Relaxed structures: I4/mmm Gd2BiO2(101) on Pbcn BiVO4(010)

3 cells of Gd2BiO2(101) on 3 of BiVO4(010), with [11-1] along [10-1]; the film is strained by −0.4% and −3.0% in the plane and +2.2% along its normal. The learned potential PET-MAD placed the film on the substrate, for up to three pairs of terminations. DFT then relaxed up to 6 Å on each side of the interface, with the rest of the substrate held and the rest of the film rigid, and the same atoms of each slab alone.

The interface (36 Bi, 24 Gd, 120 O and 24 V atoms), relaxed in r2SCAN+rVV10:
204
Lattice="5.0138 5.2567 0 -10.0275 5.2567 0 0 0 51.2" pbc="T T F"
O -3.273 2.43 6.72
O 1.741 2.43 6.72
O -6.762 5.453 6.713
O -1.748 5.453 6.713
O 3.266 5.453 6.713
O -3.273 7.686 6.72
Bi -5.013 3.939 7.688
Bi 0.001 3.939 7.688
V -7.521 6.568 7.669
V -2.508 6.568 7.669
V 2.506 6.568 7.669
Bi -5.013 9.196 7.688
O -1.226 2.207 8.581
O -8.797 5.672 8.586
O -3.784 5.672 8.586
O 1.23 5.672 8.586
O -6.24 7.463 8.581
O -1.226 7.463 8.581
O -3.815 3.08 9.432
O 1.199 3.08 9.432
O -6.212 4.799 9.43
O -1.198 4.799 9.43
O 3.816 4.799 9.43
O -3.815 8.337 9.432
V -7.521 3.944 10.27
V -2.508 3.944 10.27
V 2.506 3.944 10.27
Bi 0 1.316 10.38
Bi -5.014 6.572 10.38
Bi 0 6.572 10.38
O -1.792 2.84 11.303
O -8.235 5.048 11.304
O -3.222 5.048 11.304
O 1.792 5.048 11.304
O -6.806 8.097 11.303
O -1.792 8.097 11.303
O -4.276 2.415 12.659
O 0.737 2.415 12.659
O -5.751 5.47 12.659
O -0.737 5.47 12.659
O 4.276 5.47 12.659
O -4.276 7.671 12.659
Bi -7.521 3.942 13.554
Bi -2.507 3.942 13.554
Bi 2.507 3.943 13.554
V 0 1.314 13.707
V -5.014 6.571 13.707
V 0 6.571 13.707
O -1.279 2.19 14.562
O -8.749 5.695 14.562
O -3.735 5.695 14.562
O 1.279 5.695 14.562
O -6.292 7.447 14.562
O -1.279 7.447 14.562
O -3.735 3.066 15.372
O 1.279 3.066 15.372
O -6.292 4.819 15.372
O -1.279 4.819 15.372
O 3.735 4.819 15.372
O -3.735 8.323 15.372
V -5.014 3.942 16.227
V 0 3.943 16.227
V -5.014 9.199 16.227
Bi -2.507 1.314 16.38
Bi -7.521 6.571 16.38
Bi -2.507 6.571 16.38
O -0.737 2.842 17.275
O -9.29 5.043 17.275
O -4.276 5.043 17.275
O 0.737 5.043 17.275
O -5.751 8.099 17.275
O -0.737 8.099 17.275
O -3.244 2.415 18.622
O 1.77 2.415 18.622
O -6.783 5.47 18.622
O -1.769 5.47 18.622
O 3.244 5.47 18.622
O -3.244 7.671 18.622
Bi -5.014 3.942 19.517
Bi 0 3.943 19.517
Bi -5.014 9.199 19.517
V -2.507 1.314 19.669
V -7.521 6.571 19.669
V -2.507 6.571 19.669
O -1.228 2.19 20.525
O -8.799 5.695 20.525
O -3.786 5.695 20.525
O 1.228 5.695 20.525
O -6.242 7.447 20.525
O -1.228 7.447 20.525
O -3.786 3.066 21.334
O 1.228 3.066 21.334
O -6.242 4.819 21.334
O -1.228 4.819 21.334
O 3.786 4.819 21.334
O -3.786 8.323 21.334
V -7.521 3.942 22.19
V -2.507 3.942 22.19
V 2.507 3.943 22.19
Bi 0 1.314 22.343
Bi -5.014 6.571 22.343
Bi 0 6.571 22.343
O -1.769 2.842 23.238
O -8.258 5.043 23.238
O -3.244 5.043 23.238
O 1.77 5.043 23.238
O -6.783 8.099 23.238
O -1.769 8.099 23.238
O 0.778 2.386 24.552
O -4.295 2.466 24.646
O 4.28 5.399 24.585
O -5.824 5.524 24.643
O -4.335 7.705 24.646
O -0.638 5.371 24.747
Bi -2.578 3.897 25.272
Bi -7.507 3.952 25.434
Bi 2.599 4.069 25.383
V 0.037 1.315 25.589
V -5.049 6.599 25.691
V 0.053 6.557 25.721
O -1.268 2.283 26.299
O -3.714 5.672 26.441
O -8.624 5.787 26.464
O 1.415 5.754 26.551
O -1.346 7.253 26.559
O -6.27 7.507 26.662
O -6.284 4.731 27.265
O 3.739 4.876 27.253
O -3.822 3.031 27.415
O -3.745 8.329 27.354
O 1.139 2.988 28.002
Bi -2.289 1.498 28.126
O -1.152 4.673 28.145
V -5.069 9.173 28.143
Bi -2.607 6.447 28.191
V -5.15 3.827 28.271
Bi -7.534 6.461 28.282
V 0.292 4.164 28.952
O -9.361 5.205 29.023
O -1.102 7.945 29.162
O -4.549 4.958 29.31
O 1.303 5.531 29.349
O -5.683 8.299 29.454
O -0.03 3.587 30.496
O -1.153 0.936 31.025
O -7.531 4.699 31.001
O -4.214 2.714 31.167
Gd -4.747 9.794 31.213
Gd -1.366 8.12 31.41
Gd 1.764 6.071 31.58
Gd -0.287 2.433 32.526
Gd -3.514 4.158 32.687
Gd -6.891 6.008 32.68
O -9.088 5.905 32.901
O -5.686 4.191 32.998
O -2.403 2.293 33.051
Bi -3.917 7.435 33.609
Bi 2.863 3.839 33.761
Bi -0.787 5.729 33.754
O -0.415 2.062 34.844
O -3.781 3.753 34.876
O -7.129 5.527 34.85
Gd -9.328 5.444 35.137
Gd -2.604 1.885 35.228
Gd -5.974 3.655 35.195
Gd 0.316 3.471 36.45
Gd -3.026 5.223 36.45
Gd -6.369 6.976 36.45
O 1.479 1.596 36.768
O -1.863 3.348 36.768
O -5.206 5.1 36.768
Bi 3.299 4.924 37.713
Bi -0.044 6.676 37.713
Bi -3.386 8.429 37.713
O 0.106 2.998 38.654
O -3.236 4.75 38.654
O -6.579 6.502 38.654
Gd -2.073 2.874 38.973
Gd -5.415 4.626 38.973
Gd -8.758 6.378 38.973
Gd 0.844 4.388 40.199
Gd -2.499 6.14 40.199
Gd -5.841 7.893 40.199
O 2.005 2.543 40.53
O -1.338 4.295 40.53
O -4.68 6.047 40.53
Bi 3.8 5.823 41.524
Bi 0.457 7.576 41.524
Bi -2.885 9.328 41.524
O 0.622 3.962 42.391
O -2.721 5.714 42.391
O -6.063 7.467 42.391
Gd 1.772 2.101 42.712
Gd -1.57 3.853 42.712
Gd -4.913 5.606 42.712
Gd 1.22 5.093 44.13
Gd -2.123 6.846 44.13
Gd -5.465 8.598 44.13
O 2.43 3.338 44.415
O -0.912 5.09 44.415
O -4.255 6.842 44.415
Bi -0.835 1.281 44.563
Bi -4.177 3.034 44.563
Bi -7.52 4.786 44.563

The strained slab of I4/mmm Gd2BiO2(101) alone (12 Bi, 24 Gd and 24 O atoms), relaxed in r2SCAN+rVV10:
60
Lattice="5.0138 5.2567 0 -10.0275 5.2567 0 0 0 26.88" pbc="T T F"
O -0.968 1.028 6.656
O -4.31 2.781 6.656
O -7.653 4.533 6.656
Gd 1.906 6.264 7.12
Gd -1.436 8.016 7.12
Gd -4.779 9.768 7.12
Gd -0.217 2.446 8.331
Gd -3.559 4.198 8.331
Gd -6.902 5.95 8.331
O -2.401 2.345 8.632
O -5.744 4.098 8.632
O -9.086 5.85 8.632
Bi 2.718 3.87 9.245
Bi -0.624 5.622 9.245
Bi -3.967 7.374 9.245
O -0.449 1.996 10.484
O -3.792 3.748 10.484
O -7.134 5.5 10.484
Gd -2.646 1.87 10.884
Gd -5.989 3.623 10.884
Gd -9.332 5.375 10.884
Gd 0.32 3.48 12.062
Gd -3.022 5.232 12.062
Gd -6.365 6.985 12.062
O 1.484 1.605 12.38
O -1.859 3.357 12.38
O -5.201 5.109 12.38
Bi 3.303 4.933 13.325
Bi -0.039 6.685 13.325
Bi -3.382 8.438 13.325
O 0.111 3.007 14.266
O -3.232 4.759 14.266
O -6.574 6.511 14.266
Gd -2.068 2.883 14.585
Gd -5.411 4.635 14.585
Gd -8.753 6.387 14.585
Gd 0.848 4.397 15.811
Gd -2.494 6.149 15.811
Gd -5.837 7.902 15.811
O 2.009 2.552 16.142
O -1.333 4.304 16.142
O -4.676 6.056 16.142
Bi 3.804 5.832 17.136
Bi 0.461 7.584 17.136
Bi -2.881 9.337 17.136
O 0.626 3.971 18.003
O -2.716 5.723 18.003
O -6.059 7.476 18.003
Gd 1.776 2.11 18.324
Gd -1.566 3.862 18.324
Gd -4.909 5.615 18.324
Gd 1.224 5.102 19.742
Gd -2.118 6.855 19.742
Gd -5.461 8.607 19.742
O 2.434 3.346 20.027
O -0.908 5.099 20.027
O -4.251 6.851 20.027
Bi -0.83 1.29 20.175
Bi -4.173 3.042 20.175
Bi -7.516 4.795 20.175

The strained slab of I4/mmm Gd2BiO2(101) alone (12 Bi, 24 Gd and 24 O atoms), relaxed in r2SCAN+rVV10:
60
Lattice="5.0138 5.2567 0 -10.0275 5.2567 0 0 0 26.88" pbc="T T F"
O 2.43 3.39 6.638
O -0.912 5.142 6.638
Gd 1.249 5.203 6.641
O -4.255 6.894 6.638
Gd -2.093 6.955 6.641
Gd -5.436 8.707 6.641
Bi -0.893 1.265 7.747
Bi -4.235 3.017 7.747
Bi -7.578 4.769 7.747
O 0.898 4.535 8.644
O -2.445 6.288 8.644
O -5.787 8.04 8.644
Gd 2.042 2.656 8.807
Gd -1.301 4.409 8.807
Gd -4.643 6.161 8.807
Gd 1.62 5.906 10.292
Gd -1.722 7.658 10.292
Gd -5.065 9.41 10.292
O 2.743 3.986 10.565
O -0.6 5.738 10.565
O -3.942 7.49 10.565
Bi -0.438 2.113 11.592
Bi -3.782 3.866 11.592
Bi -7.125 5.618 11.592
O 1.359 5.414 12.47
O -1.984 7.166 12.47
O -5.326 8.918 12.47
Gd 2.522 3.538 12.789
Gd -0.82 5.29 12.789
Gd -4.163 7.042 12.789
Gd -2.935 1.566 14.079
Gd -6.278 3.318 14.079
Gd -9.62 5.07 14.079
O 3.242 4.947 14.397
O -0.101 6.699 14.397
O -3.443 8.452 14.397
Bi 0.047 3.019 15.343
Bi -3.295 4.771 15.343
Bi -6.638 6.523 15.343
O 1.851 6.365 16.272
O -1.492 8.117 16.272
O -4.834 9.869 16.272
Gd 2.978 4.461 16.508
Gd -0.364 6.213 16.508
Gd -3.707 7.966 16.508
Gd -2.493 2.383 17.99
Gd -5.835 4.135 17.99
Gd -9.178 5.887 17.99
O 3.683 5.793 18.169
O 0.34 7.546 18.169
O -3.002 9.298 18.169
Bi 0.441 3.783 18.908
Bi -2.902 5.535 18.908
Bi -6.244 7.287 18.908
Gd 3.323 5.107 20.121
Gd -0.019 6.859 20.121
Gd -3.362 8.611 20.121
O -2.896 1.622 20.166
O -6.238 3.374 20.166
O -9.581 5.127 20.166

The interface (36 Bi, 24 Gd, 120 O and 24 V atoms), relaxed in r2SCAN+rVV10:
204
Lattice="5.0138 5.2567 0 -10.0275 5.2567 0 0 0 51.84" pbc="T T F"
O -6.762 5.453 6.747
O -1.748 5.453 6.747
O 3.266 5.453 6.747
O -3.273 2.43 6.753
O 1.741 2.43 6.753
O -3.273 7.686 6.753
Bi -5.013 3.939 7.722
Bi 0.001 3.939 7.722
V -7.521 6.568 7.703
V -2.508 6.568 7.703
V 2.506 6.568 7.703
Bi -5.013 9.196 7.722
O -1.226 2.207 8.615
O -8.797 5.672 8.62
O -3.784 5.672 8.62
O 1.23 5.672 8.62
O -6.24 7.463 8.615
O -1.226 7.463 8.615
O -3.815 3.08 9.466
O 1.199 3.08 9.466
O -6.212 4.799 9.464
O -1.198 4.799 9.464
O 3.816 4.799 9.464
O -3.815 8.337 9.466
V -7.521 3.944 10.304
V -2.508 3.944 10.304
V 2.506 3.944 10.304
Bi 0 1.316 10.414
Bi -5.014 6.572 10.414
Bi 0 6.572 10.414
O -1.792 2.84 11.337
O -8.235 5.048 11.338
O -3.222 5.048 11.338
O 1.792 5.048 11.338
O -6.806 8.097 11.337
O -1.792 8.097 11.337
O -4.276 2.415 12.693
O 0.737 2.415 12.693
O -5.751 5.47 12.693
O -0.737 5.47 12.693
O 4.276 5.47 12.693
O -4.276 7.671 12.693
Bi -7.521 3.942 13.588
Bi -2.507 3.942 13.588
Bi 2.507 3.943 13.588
V 0 1.314 13.741
V -5.014 6.571 13.741
V 0 6.571 13.741
O -1.279 2.19 14.596
O -8.749 5.695 14.596
O -3.735 5.695 14.596
O 1.279 5.695 14.596
O -6.292 7.447 14.596
O -1.279 7.447 14.596
O -3.735 3.066 15.406
O 1.279 3.066 15.406
O -6.292 4.819 15.406
O -1.279 4.819 15.406
O 3.735 4.819 15.406
O -3.735 8.323 15.406
V -5.014 3.942 16.262
V 0 3.943 16.262
V -5.014 9.199 16.262
Bi -2.507 1.314 16.414
Bi -7.521 6.571 16.414
Bi -2.507 6.571 16.414
O -0.737 2.842 17.309
O -9.29 5.043 17.309
O -4.276 5.043 17.309
O 0.737 5.043 17.309
O -5.751 8.099 17.309
O -0.737 8.099 17.309
O -3.244 2.415 18.656
O 1.77 2.415 18.656
O -6.783 5.47 18.656
O -1.769 5.47 18.656
O 3.244 5.47 18.656
O -3.244 7.671 18.656
Bi -5.014 3.942 19.551
Bi 0 3.943 19.551
Bi -5.014 9.199 19.551
V -2.507 1.314 19.703
V -7.521 6.571 19.703
V -2.507 6.571 19.703
O -1.228 2.19 20.559
O -8.799 5.695 20.559
O -3.786 5.695 20.559
O 1.228 5.695 20.559
O -6.242 7.447 20.559
O -1.228 7.447 20.559
O -3.786 3.066 21.368
O 1.228 3.066 21.368
O -6.242 4.819 21.368
O -1.228 4.819 21.368
O 3.786 4.819 21.368
O -3.786 8.323 21.368
V -7.521 3.942 22.224
V -2.507 3.942 22.224
V 2.507 3.943 22.224
Bi 0 1.314 22.377
Bi -5.014 6.571 22.377
Bi 0 6.571 22.377
O -1.769 2.842 23.271
O -8.258 5.043 23.271
O -3.244 5.043 23.271
O 1.77 5.043 23.271
O -6.783 8.099 23.271
O -1.769 8.099 23.271
O -4.295 2.417 24.613
O -5.729 5.465 24.628
O -0.756 5.479 24.611
O -4.264 7.671 24.649
O 0.74 2.41 24.698
O 4.311 5.438 24.692
Bi 2.514 3.922 25.406
Bi -2.492 3.934 25.473
Bi -7.512 3.962 25.491
V -0.005 6.568 25.648
V 0.012 1.293 25.745
V -5.008 6.569 25.673
O 1.322 5.674 26.44
O -1.336 2.183 26.531
O -6.317 7.477 26.478
O -1.283 7.451 26.536
O -8.662 5.706 26.579
O -3.701 5.716 26.556
O -3.734 3.062 27.308
O -1.286 4.81 27.31
O -6.255 4.877 27.301
O 1.203 3.004 27.426
O 3.881 4.92 27.41
O -3.671 8.349 27.394
V -4.967 4.01 28.156
Bi 2.449 6.491 28.168
Bi -2.488 6.584 28.229
Bi -7.43 6.658 28.232
V -0.131 3.842 28.259
V -4.845 9.34 28.312
O 0.594 4.97 29.212
O -4.258 5.126 29.216
O -5.625 8.242 29.245
O -1.029 2.766 29.262
O -0.658 8.22 29.264
O -8.998 5.149 29.366
Gd -4.944 4.153 31.311
Gd -1.539 2.35 31.525
O -2.797 4.077 31.527
O -6.333 5.83 31.47
O 0.6 2.207 31.61
Bi 3.464 4.354 31.702
Gd -8.458 5.566 31.75
Bi 0.475 6.03 31.78
Bi -2.807 7.689 31.783
Gd -2.326 5.037 33.427
Gd -5.67 6.811 33.369
Gd 1.054 3.257 33.485
O -1.173 3.116 33.647
O -4.568 4.885 33.573
O -7.873 6.572 33.713
Bi 3.95 4.756 34.793
Bi -2.705 8.223 34.843
Bi 0.634 6.487 34.859
O -2.604 4.498 35.629
O -5.924 6.279 35.61
O 0.742 2.717 35.669
Gd -4.792 4.406 35.806
Gd -1.454 2.631 35.859
Gd -8.119 6.114 35.89
Gd 1.456 4.108 37.265
Gd -1.886 5.861 37.265
Gd -5.229 7.613 37.265
O -0.723 3.985 37.583
O -4.065 5.737 37.583
O -7.408 7.49 37.583
Bi -0.575 0.305 38.528
Bi -3.917 2.057 38.528
Bi -7.26 3.809 38.528
O 1.247 3.635 39.469
O -2.096 5.387 39.469
O -5.438 7.139 39.469
Gd -0.932 3.511 39.788
Gd -4.275 5.263 39.788
Gd -7.617 7.016 39.788
Gd 2.015 5.086 40.925
Gd -1.327 6.839 40.925
Gd -4.67 8.591 40.925
O -0.164 4.997 41.341
O -3.506 6.749 41.341
O -6.849 8.501 41.341
Bi 0.014 1.383 42.578
Bi -3.328 3.135 42.578
Bi -6.671 4.887 42.578
O 1.789 4.646 43.184
O -1.554 6.398 43.184
O -4.896 8.151 43.184
Gd -0.38 4.578 43.467
Gd -3.723 6.33 43.467
Gd -7.065 8.082 43.467
Gd 2.481 5.959 44.672
Gd -0.862 7.711 44.672
Gd -4.204 9.463 44.672
O 3.704 4.228 45.14
O 0.361 5.98 45.14
O -2.981 7.732 45.14

The strained slab of I4/mmm Gd2BiO2(101) alone (12 Bi, 24 Gd and 24 O atoms), relaxed in r2SCAN+rVV10:
60
Lattice="5.0138 5.2567 0 -10.0275 5.2567 0 0 0 26.88" pbc="T T F"
Bi 3.625 3.951 6.578
Bi 0.27 5.712 6.592
Bi -3.093 7.473 6.579
O 0.358 1.947 6.753
O -2.983 3.693 6.757
O -6.322 5.444 6.755
Gd -1.787 1.914 7.021
Gd -5.129 3.664 7.021
Gd -8.467 5.428 7.008
Gd 1.018 3.178 8.5
Gd -2.322 4.931 8.499
Gd -5.667 6.677 8.502
O -1.195 3.025 8.819
O -4.537 4.774 8.819
O -7.881 6.528 8.816
Bi 3.989 4.661 9.694
Bi 0.645 6.415 9.708
Bi -2.704 8.169 9.694
O 0.762 2.689 10.716
O -2.58 4.443 10.716
O -5.924 6.192 10.718
Gd -1.437 2.562 11.001
Gd -4.779 4.313 11.001
Gd -8.123 6.066 10.999
Gd 1.496 4.104 12.294
Gd -1.847 5.856 12.294
Gd -5.189 7.608 12.294
O -0.684 3.981 12.612
O -4.026 5.733 12.612
O -7.369 7.485 12.612
Bi -0.535 0.3 13.557
Bi -3.878 2.052 13.557
Bi -7.22 3.804 13.557
O 1.286 3.63 14.498
O -2.057 5.383 14.498
O -5.399 7.135 14.498
Gd -0.893 3.506 14.817
Gd -4.236 5.259 14.817
Gd -7.578 7.011 14.817
Gd 2.054 5.082 15.954
Gd -1.288 6.834 15.954
Gd -4.631 8.586 15.954
O -0.125 4.992 16.37
O -3.467 6.744 16.37
O -6.81 8.496 16.37
Bi 0.053 1.378 17.607
Bi -3.289 3.131 17.607
Bi -6.632 4.883 17.607
O 1.828 4.642 18.213
O -1.515 6.394 18.213
O -4.857 8.146 18.213
Gd -0.341 4.573 18.496
Gd -3.683 6.326 18.496
Gd -7.026 8.078 18.496
Gd 2.52 5.954 19.701
Gd -0.822 7.707 19.701
Gd -4.165 9.459 19.701
O 3.743 4.223 20.169
O 0.401 5.975 20.169
O -2.942 7.727 20.169
